Relaxed structures from a DFT study of the asymmetric 55.9° tilt grain boundary about [110], (-1 1 11)/(-7 7 5) in CsCl-type RuAl

They can include metastable forms and reference structures, such as a clean host or a free molecule. Learned potentials proposed many of the starting structures, and made any amorphous part.

A form of the boundary (177 Al and 177 Ru atoms), relaxed in r2SCAN:
354
Lattice="4.2186 0 0.0011 2.1093 23.3935 0.0056 -0.0057 -3.3392 48.2236" pbc="T T T"
Al 3.164 11.697 0
Ru 3.164 22.349 0.138
Al 1.054 9.607 0.283
Ru 5.273 20.266 0.402
Al 3.164 7.513 0.559
Ru 3.164 18.17 0.661
Al 1.055 5.423 0.813
Ru 5.273 16.07 0.918
Al 3.165 3.317 1.074
Ru 3.164 13.977 1.192
Al 1.055 1.221 1.352
Ru 5.273 11.882 1.482
Al 5.273 22.537 1.622
Ru 3.164 9.8 1.763
Al 3.164 20.452 1.884
Ru 1.055 7.711 2.042
Al 5.274 18.368 2.133
Ru 3.165 5.607 2.289
Al 3.164 16.272 2.39
Ru 1.056 3.514 2.546
Al 5.274 14.166 2.668
Ru 3.165 1.41 2.83
Al 3.164 12.064 2.962
Ru 3.164 22.713 3.122
Al 1.055 9.978 3.26
Ru 5.274 20.637 3.377
Al 3.164 7.914 3.512
Ru 3.165 18.56 3.62
Al 1.056 5.815 3.764
Ru 5.274 16.477 3.86
Al 3.164 3.697 4.014
Ru 3.165 14.37 4.115
Al 1.057 1.578 4.302
Ru 5.274 12.249 4.422
Al 5.274 22.883 4.606
Ru 3.165 10.159 4.771
Al 3.165 20.82 4.87
Ru 1.055 8.09 5.037
Al 5.274 18.763 5.112
Ru 3.166 6.044 5.233
Al 3.165 16.679 5.334
Ru 1.055 3.879 5.44
Al 5.274 14.572 5.566
Ru 3.167 1.744 5.769
Al 3.165 12.461 5.852
Ru 1.056 -0.344 6.122
Al 1.056 10.287 6.298
Ru 5.275 21.019 6.418
Al 3.165 8.317 6.594
Ru 3.164 18.964 6.62
Al 1.057 6.197 6.723
Al 3.164 4.134 6.815
Ru 5.274 16.855 6.792
Ru 3.166 14.755 7.017
Al 1.058 1.867 7.216
Ru 5.276 12.631 7.291
Al 3.165 -0.144 7.734
Ru 3.166 10.626 7.754
Al 3.166 21.261 7.964
Al 5.274 19.056 8.115
Ru 3.168 6.343 8.19
Ru 1.056 4.148 8.254
Al 3.165 16.994 8.266
Ru 1.057 8.402 8.4
Al 5.275 14.904 8.426
Ru 3.168 2.248 8.51
Al 3.166 12.918 8.635
Al 1.056 10.918 9.28
Ru 1.056 0.29 9.445
Ru 5.275 21.344 9.449
Al 3.165 4.359 9.607
Al 3.167 9.168 9.638
Ru 3.165 19.243 9.6
Al 1.056 6.068 9.738
Ru 5.274 17.002 9.748
Ru 3.166 14.937 10.036
Al 3.164 1.571 10.711
Ru 3.165 6.987 10.743
Ru 3.165 11.776 10.824
Al 5.274 13.435 10.792
Ru 1.055 3.15 10.866
Al 3.166 21.503 10.935
Al 5.274 19.15 10.974
Al 3.165 17.156 11.082
Al 1.056 8.34 11.292
Ru 3.166 -0.608 11.655
Al 3.165 4.518 12.091
Ru 3.165 9.526 12.165
Al 1.056 0.845 12.295
Ru 5.274 11.002 12.33
Al 3.164 14.248 12.324
Ru 1.055 5.919 12.418
Ru 5.272 15.743 12.384
Ru 3.165 19.331 12.437
Ru 3.166 2.199 13.057
Al 5.274 20.725 13.108
Al 3.165 7.154 13.315
Ru 3.165 12.017 13.443
Al 1.056 3.573 13.642
Al 3.164 17.02 13.649
Ru 3.164 21.999 13.565
Ru 1.056 8.636 13.818
Al 5.274 13.507 13.975
Ru 5.273 18.4 14.078
Al 3.164 -0.068 14.287
Ru 3.166 4.883 14.473
Al 3.165 9.791 14.694
Ru 3.165 14.759 14.672
Ru 1.055 1.281 14.895
Al 1.057 6.257 15.041
Al 3.164 19.742 14.961
Ru 5.274 11.197 15.094
Al 5.274 16.129 15.308
Al 3.164 2.582 15.632
Ru 5.274 21.078 15.562
Ru 3.166 7.546 15.792
Al 3.165 12.512 15.981
Ru 3.165 17.429 16.079
Al 1.056 -0.981 16.157
Ru 1.055 3.953 16.262
Al 1.057 8.915 16.43
Ru 5.274 13.857 16.55
Al 5.274 18.77 16.687
Ru 3.166 0.325 16.849
Al 3.165 5.27 17.008
Ru 3.165 10.24 17.142
Al 3.164 15.154 17.265
Ru 3.165 20.116 17.431
Al 1.057 1.669 17.475
Ru 1.056 6.62 17.638
Al 5.275 11.576 17.762
Ru 5.273 16.503 17.915
Al 5.274 21.451 18.091
Ru 3.167 2.989 18.186
Al 3.165 7.946 18.337
Ru 3.166 12.888 18.488
Al 3.164 17.825 18.62
Ru 1.056 -0.609 18.728
Al 1.057 4.333 18.835
Ru 1.056 9.284 18.993
Al 5.275 14.222 19.122
Ru 5.274 19.161 19.275
Al 3.166 0.714 19.403
Ru 3.167 5.659 19.542
Al 3.165 10.602 19.687
Ru 3.166 15.546 19.821
Al 3.166 20.5 19.965
Ru 1.057 2.051 20.054
Al 1.057 6.997 20.196
Ru 5.275 11.938 20.344
Al 5.275 16.88 20.481
Ru 5.276 21.829 20.625
Al 3.166 3.374 20.741
Ru 3.167 8.317 20.888
Al 3.166 13.266 21.033
Ru 3.166 18.209 21.164
Al 1.057 -0.231 21.282
Ru 1.057 4.709 21.406
Al 1.058 9.653 21.552
Ru 5.276 14.597 21.694
Al 5.276 19.543 21.83
Ru 3.167 1.096 21.954
Al 3.167 6.036 22.093
Ru 3.167 10.981 22.233
Al 3.167 15.928 22.374
Ru 3.166 20.875 22.503
Al 1.058 2.427 22.618
Ru 1.058 7.369 22.76
Al 5.276 12.316 22.904
Ru 5.276 17.259 23.043
Al 3.167 -1.188 23.173
Ru 3.168 3.755 23.296
Al 3.167 8.7 23.439
Ru 3.167 13.646 23.58
Al 3.167 18.591 23.716
Ru 1.058 0.146 23.838
Al 1.059 5.088 23.97
Ru 1.058 10.032 24.112
Al 5.276 14.977 24.254
Ru 5.277 19.919 24.387
Al 3.168 1.474 24.508
Ru 3.169 6.419 24.644
Al 3.168 11.365 24.785
Ru 3.167 16.309 24.928
Al 3.168 21.253 25.052
Ru 1.059 2.806 25.181
Al 1.059 7.749 25.32
Ru 5.277 12.696 25.464
Al 5.277 17.637 25.606
Ru 3.169 -0.81 25.721
Al 3.169 4.137 25.851
Ru 3.168 9.084 25.991
Al 3.169 14.028 26.131
Ru 3.168 18.969 26.27
Al 1.06 0.522 26.395
Ru 1.06 5.467 26.531
Al 5.278 10.412 26.673
Ru 5.278 15.355 26.818
Al 5.278 20.296 26.943
Ru 3.169 1.856 27.06
Al 3.169 6.799 27.191
Ru 3.168 11.748 27.337
Al 3.169 16.691 27.483
Ru 1.06 -1.764 27.6
Al 1.06 3.185 27.744
Ru 1.06 8.127 27.88
Al 5.278 13.067 28.028
Ru 5.279 18.014 28.17
Al 3.17 -0.435 28.259
Ru 3.169 4.518 28.403
Al 3.17 9.463 28.538
Ru 3.169 14.406 28.682
Al 3.17 19.351 28.821
Ru 1.061 0.904 28.949
Al 1.06 5.843 29.103
Ru 5.279 10.781 29.231
Al 5.278 15.731 29.389
Ru 5.279 20.673 29.496
Al 3.171 2.24 29.604
Ru 3.17 7.177 29.736
Al 3.17 12.119 29.888
Ru 3.169 17.076 30.038
Al 1.061 -1.386 30.134
Ru 1.062 3.562 30.309
Al 1.061 8.489 30.463
Ru 5.279 13.445 30.587
Al 5.278 18.395 30.75
Ru 3.171 -0.051 30.793
Al 3.171 4.911 30.96
Ru 3.17 9.824 31.082
Al 3.17 14.795 31.216
Ru 3.17 19.739 31.375
Al 1.061 1.294 31.537
Ru 1.062 6.208 31.674
Al 5.279 11.149 31.794
Ru 5.28 16.112 31.963
Ru 3.171 2.635 32.145
Al 5.28 21.046 32.067
Al 3.171 7.552 32.243
Ru 3.169 12.519 32.432
Al 3.171 17.483 32.593
Ru 1.062 -1.013 32.662
Al 1.061 3.936 32.916
Ru 1.061 8.867 33.131
Al 5.279 13.808 33.184
Al 3.171 0.323 33.264
Ru 5.28 18.784 33.33
Al 3.17 10.273 33.53
Ru 3.171 5.306 33.553
Ru 3.169 15.182 33.751
Al 3.171 20.132 33.938
Ru 1.062 1.665 34.146
Al 1.061 6.558 34.25
Ru 5.28 11.429 34.407
Al 3.172 3.045 34.575
Al 5.279 16.492 34.583
Ru 3.171 -1.934 34.659
Ru 3.17 8.047 34.782
Al 3.171 12.911 34.909
Al 1.061 -0.661 35.116
Ru 3.17 17.865 35.167
Ru 3.171 0.734 35.788
Ru 1.063 4.322 35.84
Ru 5.28 14.145 35.806
Al 3.171 5.816 35.901
Ru 1.061 9.063 35.894
Al 5.279 19.22 35.93
Ru 3.17 10.539 36.059
Al 3.17 15.547 36.133
Ru 3.17 20.673 36.569
Al 5.279 11.725 36.933
Al 3.171 2.909 37.143
Al 1.061 0.915 37.25
Al 3.169 -1.438 37.289
Al 1.061 6.63 37.433
Ru 3.171 8.289 37.4
Ru 5.28 16.914 37.358
Ru 3.17 13.078 37.481
Al 3.171 18.493 37.513
Ru 3.17 5.128 38.188
Ru 1.061 3.063 38.476
Al 5.279 13.996 38.486
Ru 3.17 0.821 38.624
Al 3.169 10.897 38.586
Al 3.17 15.706 38.618
Ru 1.06 -1.279 38.775
Ru 5.279 19.775 38.779
Al 5.28 9.147 38.945
Al 3.169 7.147 39.59
Ru 3.168 17.817 39.715
Al 1.061 5.161 39.798
Ru 5.278 11.663 39.824
Al 3.171 3.07 39.958
Ru 3.168 13.722 40.034
Ru 5.28 15.916 39.97
Al 1.061 1.008 40.11
Al 3.17 -1.196 40.26
Ru 3.17 9.439 40.47
Al 3.17 20.209 40.491
Ru 1.059 7.434 40.933
Al 5.277 18.198 41.008
Ru 3.17 5.309 41.207
Ru 1.061 3.21 41.432
Al 3.171 15.931 41.41
Al 5.278 13.867 41.501
Ru 3.171 1.101 41.605
Al 3.171 11.748 41.631
Ru 1.06 -0.955 41.806
Al 5.279 9.778 41.927
Ru 5.279 20.409 42.102
Al 3.17 7.604 42.373
Ru 3.168 18.321 42.455
Al 1.061 5.492 42.658
Ru 5.28 16.186 42.785
Al 3.171 3.386 42.891
Ru 3.169 14.02 42.992
Al 1.062 1.302 43.112
Ru 5.28 11.975 43.188
Al 3.17 -0.755 43.355
Ru 3.17 9.906 43.454
Al 1.062 -2.818 43.619
Ru 1.061 7.816 43.802
Al 5.279 18.487 43.923
Ru 3.171 5.695 44.109
Al 3.171 16.368 44.21
Ru 1.062 3.588 44.365
Al 5.279 14.249 44.46
Ru 3.17 1.505 44.604
Al 3.171 12.15 44.713
Ru 1.061 -0.573 44.847
Al 5.28 10.087 44.964
Ru 3.171 -2.648 45.103
Al 3.171 8 45.262
Ru 3.171 18.654 45.395
Al 1.062 5.898 45.556
Ru 5.28 16.551 45.679
Al 3.171 3.793 45.834
Ru 3.17 14.458 45.935
Al 1.062 1.697 46.091
Ru 5.28 12.354 46.183
Al 3.171 -0.388 46.34
Ru 3.172 10.265 46.461
Al 1.062 -2.473 46.603
Ru 1.063 8.183 46.742
Al 5.28 18.843 46.873
Ru 3.171 6.088 47.033
Al 3.171 16.748 47.15
Ru 1.062 3.995 47.307
Al 5.28 14.641 47.411
Ru 3.171 1.894 47.563
Al 3.171 12.552 47.665
Ru 1.062 -0.202 47.822
Al 5.281 10.458 47.941
Ru 3.172 -2.284 48.086

A form of the boundary (191 Al and 191 Ru atoms), relaxed in r2SCAN:
382
Lattice="4.2186 0 0.0013 2.1093 23.3935 -0.0064 -0.0054 4.5562 51.9473" pbc="T T T"
Ru 3.164 11.697 0
Al 3.164 22.352 0.122
Ru 1.055 9.591 0.286
Al 5.274 20.262 0.377
Ru 3.163 7.497 0.57
Al 3.164 18.183 0.634
Ru 1.055 5.407 0.849
Al 5.274 16.09 0.903
Ru 3.164 3.319 1.11
Al 3.164 13.991 1.181
Ru 1.055 1.232 1.362
Al 5.274 11.886 1.466
Ru 5.273 22.535 1.612
Al 3.164 9.781 1.76
Ru 3.164 20.458 1.861
Al 1.055 7.68 2.055
Ru 5.273 18.367 2.122
Al 3.164 5.597 2.333
Ru 3.165 16.284 2.377
Al 1.055 3.509 2.594
Ru 5.273 14.181 2.645
Al 3.165 1.42 2.847
Ru 3.165 12.078 2.931
Al 3.164 22.73 3.095
Ru 1.055 9.972 3.227
Al 5.274 20.634 3.354
Ru 3.165 7.874 3.532
Al 3.164 18.568 3.601
Ru 1.055 5.781 3.829
Al 5.275 16.471 3.854
Ru 3.164 3.698 4.086
Al 3.164 14.389 4.108
Ru 1.056 1.609 4.334
Al 5.275 12.268 4.392
Ru 5.273 22.909 4.586
Al 3.164 10.16 4.688
Ru 3.165 20.833 4.837
Al 1.056 8.052 5.011
Ru 5.273 18.735 5.101
Al 3.164 5.978 5.314
Ru 3.166 16.673 5.329
Al 1.056 3.897 5.573
Ru 5.273 14.574 5.574
Al 3.165 1.799 5.825
Ru 3.167 12.5 5.842
Al 3.165 23.093 6.072
Ru 1.055 10.351 6.155
Al 5.275 20.981 6.332
Ru 3.166 8.245 6.499
Al 3.164 18.934 6.563
Ru 1.055 6.154 6.839
Al 5.275 16.817 6.829
Al 3.164 14.814 7.043
Ru 3.166 4.098 7.091
Ru 1.056 2.007 7.288
Al 5.275 12.659 7.274
Al 3.165 10.613 7.496
Ru 5.274 23.248 7.524
Ru 3.166 21.147 7.825
Al 1.058 8.38 7.954
Ru 5.274 19.057 8.097
Ru 3.166 17.087 8.317
Al 3.165 6.399 8.399
Ru 5.275 14.89 8.548
Al 1.056 4.311 8.599
Al 3.166 2.134 8.755
Ru 3.165 12.858 8.763
Al 3.165 23.453 8.937
Ru 1.057 10.652 9.069
Al 5.276 21.234 9.324
Ru 3.169 8.897 9.354
Al 3.165 19.273 9.669
Al 3.166 15.237 9.92
Al 5.275 17.167 9.866
Ru 3.166 4.431 10.064
Ru 1.056 6.704 10.11
Al 5.274 12.874 10.15
Ru 1.057 2.3 10.228
Ru 5.274 23.488 10.417
Ru 3.166 11.039 10.531
Ru 3.166 21.539 10.695
Al 3.165 7.722 11.342
Ru 3.166 17.364 11.311
Ru 1.056 9.373 11.428
Ru 5.274 19.488 11.495
Al 3.166 2.304 11.588
Al 1.056 4.452 11.571
Al 3.165 13.27 11.622
Ru 5.276 15.02 11.55
Al 3.165 23.657 11.746
Ru 3.165 5.614 12.399
Al 3.166 10.583 12.799
Ru 1.056 12.168 12.77
Al 3.165 20.456 12.786
Al 3.166 15.573 12.885
Al 5.276 17.254 12.904
Al 1.056 7.076 12.985
Ru 5.274 22.048 12.958
Ru 1.057 2.29 13.11
Ru 3.165 8.362 13.725
Al 3.166 3.577 13.875
Ru 3.167 18.263 13.883
Al 3.165 13.259 14.15
Ru 1.056 4.865 14.277
Al 3.165 23.27 14.254
Al 1.056 9.743 14.351
Ru 5.275 14.753 14.383
Al 5.275 19.734 14.469
Ru 5.275 24.638 14.737
Al 3.165 6.152 15.028
Ru 3.166 11.054 15.131
Ru 3.166 20.989 15.216
Al 3.165 16.055 15.397
Al 1.056 2.577 15.643
Ru 1.056 7.496 15.594
Al 1.057 12.467 15.738
Ru 5.274 17.435 15.698
Al 5.275 22.335 15.88
Ru 3.166 3.911 16.284
Al 3.166 8.786 16.33
Ru 3.166 13.77 16.494
Al 3.165 18.723 16.514
Ru 3.166 23.641 16.698
Al 1.057 5.245 16.866
Ru 1.056 10.172 16.94
Al 5.276 15.156 17.044
Ru 5.275 20.074 17.113
Al 3.166 1.581 17.342
Ru 3.166 6.547 17.56
Al 3.166 11.483 17.688
Ru 3.167 16.463 17.799
Al 3.166 21.356 17.84
Ru 1.056 2.936 18.107
Al 1.058 7.898 18.166
Ru 1.056 12.851 18.312
Al 5.276 17.807 18.339
Ru 5.275 22.703 18.52
Al 3.166 4.278 18.793
Ru 3.168 9.21 18.876
Al 3.166 14.164 19.017
Ru 3.167 19.102 19.075
Al 3.167 24.028 19.247
Ru 1.057 5.614 19.425
Al 1.058 10.558 19.507
Ru 5.275 15.517 19.622
Al 5.276 20.43 19.712
Ru 3.167 1.974 19.928
Al 3.166 6.936 20.101
Ru 3.168 11.878 20.22
Al 3.166 16.829 20.333
Ru 3.167 21.751 20.424
Al 1.058 3.322 20.636
Ru 1.057 8.275 20.743
Al 1.059 13.227 20.857
Ru 5.275 18.16 20.952
Al 5.276 23.083 21.098
Ru 3.167 4.653 21.312
Al 3.166 9.595 21.424
Ru 3.168 14.543 21.545
Al 3.166 19.477 21.64
Ru 3.168 24.416 21.799
Al 1.059 5.991 21.969
Ru 1.057 10.934 22.078
Al 5.277 15.88 22.187
Ru 5.276 20.808 22.302
Al 3.168 2.36 22.482
Ru 3.168 7.318 22.643
Al 3.167 12.262 22.763
Ru 3.168 17.203 22.868
Al 3.167 22.135 22.989
Ru 1.058 3.698 23.172
Al 1.059 8.652 23.302
Ru 1.058 13.593 23.417
Al 5.278 18.532 23.522
Ru 5.277 23.469 23.666
Al 3.168 5.034 23.855
Ru 3.169 9.978 23.973
Al 3.168 14.92 24.091
Ru 3.169 19.859 24.197
Al 3.168 24.804 24.355
Ru 1.059 6.367 24.519
Al 1.06 11.31 24.638
Ru 5.278 16.252 24.75
Al 5.278 21.187 24.869
Ru 3.169 2.745 25.038
Al 3.169 7.697 25.195
Ru 3.169 12.637 25.309
Al 3.169 17.58 25.422
Ru 3.169 22.521 25.546
Al 1.06 4.084 25.724
Ru 1.06 9.027 25.861
Al 1.06 13.967 25.974
Ru 5.279 18.907 26.088
Al 5.279 23.85 26.225
Ru 3.17 5.413 26.403
Al 3.17 10.354 26.526
Ru 3.17 15.297 26.639
Al 3.17 20.237 26.753
Ru 3.17 25.189 26.911
Al 1.061 6.747 27.08
Ru 1.061 11.682 27.199
Al 5.279 16.624 27.31
Ru 5.28 21.567 27.43
Al 3.171 3.13 27.594
Ru 3.17 8.075 27.751
Al 3.171 13.014 27.858
Ru 3.17 17.956 27.976
Al 3.171 22.9 28.094
Ru 1.062 4.465 28.282
Al 1.061 9.402 28.427
Ru 5.281 14.341 28.531
Al 5.28 19.282 28.647
Ru 5.281 24.236 28.777
Al 3.172 5.799 28.96
Ru 3.171 10.731 29.081
Al 3.172 15.672 29.185
Ru 3.171 20.616 29.306
Al 3.172 25.574 29.466
Ru 1.063 7.126 29.647
Al 1.062 12.054 29.761
Ru 5.282 17 29.871
Al 5.28 21.943 29.98
Ru 3.171 3.518 30.15
Al 3.173 8.457 30.309
Ru 3.171 13.391 30.404
Al 3.173 18.339 30.524
Ru 3.172 23.281 30.636
Al 1.063 4.851 30.85
Ru 1.064 9.774 30.996
Al 5.281 14.707 31.091
Ru 5.282 19.659 31.206
Al 5.281 24.612 31.313
Ru 3.172 6.183 31.525
Al 3.173 11.105 31.616
Ru 3.171 16.056 31.728
Al 3.173 20.998 31.848
Ru 3.172 25.96 32.021
Al 1.063 7.504 32.237
Ru 1.064 12.417 32.326
Al 5.281 17.376 32.442
Ru 5.282 22.32 32.524
Al 3.173 3.906 32.702
Ru 3.172 8.832 32.874
Al 3.173 13.77 32.931
Ru 3.172 18.724 33.073
Al 3.173 23.656 33.155
Ru 1.064 5.231 33.429
Al 1.063 10.127 33.609
Ru 5.283 15.083 33.637
Al 5.281 20.036 33.782
Ru 5.283 24.998 33.842
Al 3.173 6.578 34.109
Ru 3.172 11.471 34.149
Al 3.174 16.451 34.261
Ru 3.173 21.387 34.388
Al 3.173 26.353 34.607
Ru 1.064 7.861 34.835
Al 1.063 12.778 34.905
Ru 5.283 17.762 35.008
Al 5.282 22.689 35.082
Ru 3.173 4.293 35.25
Al 3.174 9.211 35.435
Ru 3.173 14.164 35.455
Al 3.174 19.148 35.618
Ru 3.173 24.023 35.664
Al 1.064 5.599 36.068
Al 5.282 15.467 36.211
Ru 1.065 10.499 36.251
Al 5.283 25.357 36.305
Ru 5.283 20.438 36.355
Al 3.174 11.879 36.551
Ru 3.173 6.945 36.733
Ru 3.173 16.88 36.817
Al 3.174 21.782 36.921
Ru 1.064 3.296 37.211
Al 1.064 8.2 37.479
Ru 1.065 13.182 37.565
Al 5.283 18.191 37.598
Al 3.174 4.664 37.694
Ru 5.283 23.069 37.672
Al 3.174 14.675 37.799
Ru 3.172 9.671 38.066
Al 3.173 24.357 38.074
Ru 3.174 19.572 38.223
Ru 5.282 25.644 38.838
Ru 1.065 5.886 38.991
Al 1.063 10.68 39.044
Al 5.283 20.858 38.964
Al 3.173 12.361 39.064
Al 3.173 17.351 39.15
Al 3.174 7.478 39.163
Ru 5.283 15.766 39.179
Ru 3.174 22.32 39.55
Al 3.175 4.277 40.202
Al 3.174 14.664 40.326
Ru 1.063 12.914 40.398
Al 5.283 23.482 40.377
Al 3.173 25.63 40.361
Ru 1.065 8.446 40.453
Ru 5.283 18.561 40.52
Ru 3.173 10.57 40.638
Al 3.174 20.212 40.607
Ru 3.173 6.395 41.253
Ru 3.173 16.895 41.418
Ru 1.065 4.446 41.532
Ru 5.282 25.634 41.721
Al 1.065 15.06 41.799
Ru 5.283 21.23 41.839
Ru 3.173 23.503 41.884
Al 3.173 12.697 42.029
Al 1.064 10.767 42.082
Al 3.174 8.661 42.279
Al 1.063 6.7 42.625
Ru 3.17 19.037 42.595
Ru 5.282 17.282 42.88
Al 3.174 4.481 43.011
Ru 3.174 15.076 43.185
Al 3.173 25.8 43.194
Al 5.283 23.623 43.35
Ru 1.064 13.044 43.401
Al 3.174 21.535 43.55
Ru 3.173 10.847 43.631
Ru 1.065 8.877 43.851
Al 5.281 19.554 43.994
Ru 3.173 6.787 44.123
Ru 1.065 4.686 44.425
Al 3.174 17.321 44.453
Al 1.064 15.275 44.675
Ru 5.283 25.927 44.661
Al 3.175 13.12 44.906
Ru 3.173 23.836 44.858
Al 1.064 11.117 45.119
Ru 5.284 21.78 45.11
Al 3.175 9 45.385
Ru 3.173 19.689 45.449
Al 1.064 6.953 45.616
Ru 5.284 17.583 45.794
Al 3.175 4.841 45.877
Ru 3.172 15.434 46.107
Al 3.174 26.135 46.124
Ru 1.066 13.36 46.375
Al 5.283 24.037 46.376
Ru 3.173 11.261 46.619
Al 3.175 21.956 46.635
Ru 1.066 9.199 46.848
Al 5.283 19.882 46.938
Ru 3.174 7.101 47.112
Al 3.175 17.774 47.261
Ru 1.066 5.025 47.362
Al 1.064 15.666 47.557
Ru 5.283 26.325 47.615
Al 3.175 13.545 47.841
Ru 3.175 24.236 47.862
Al 1.064 11.463 48.094
Ru 5.284 22.153 48.119
Al 3.175 9.366 48.348
Ru 3.175 20.06 48.416
Al 1.065 7.3 48.594
Ru 5.284 17.962 48.722
Al 3.175 5.204 48.854
Ru 3.174 15.856 49.018
Al 3.174 26.514 49.101
Ru 1.066 13.753 49.303
Al 5.284 24.425 49.354
Ru 3.174 11.65 49.571
Al 3.175 22.337 49.615
Ru 1.066 9.567 49.826
Al 5.284 20.254 49.894
Ru 3.175 7.476 50.087
Al 3.175 18.153 50.189
Ru 1.066 5.399 50.337
Al 1.065 16.048 50.483
Ru 5.284 26.702 50.586
Al 3.175 13.943 50.767
Ru 3.175 24.615 50.838
Al 1.065 11.844 51.046
Ru 5.284 22.527 51.099
Al 3.175 9.751 51.314
Ru 3.176 20.437 51.379
Al 1.065 7.673 51.571
Ru 5.284 18.343 51.662
Al 3.175 5.582 51.827
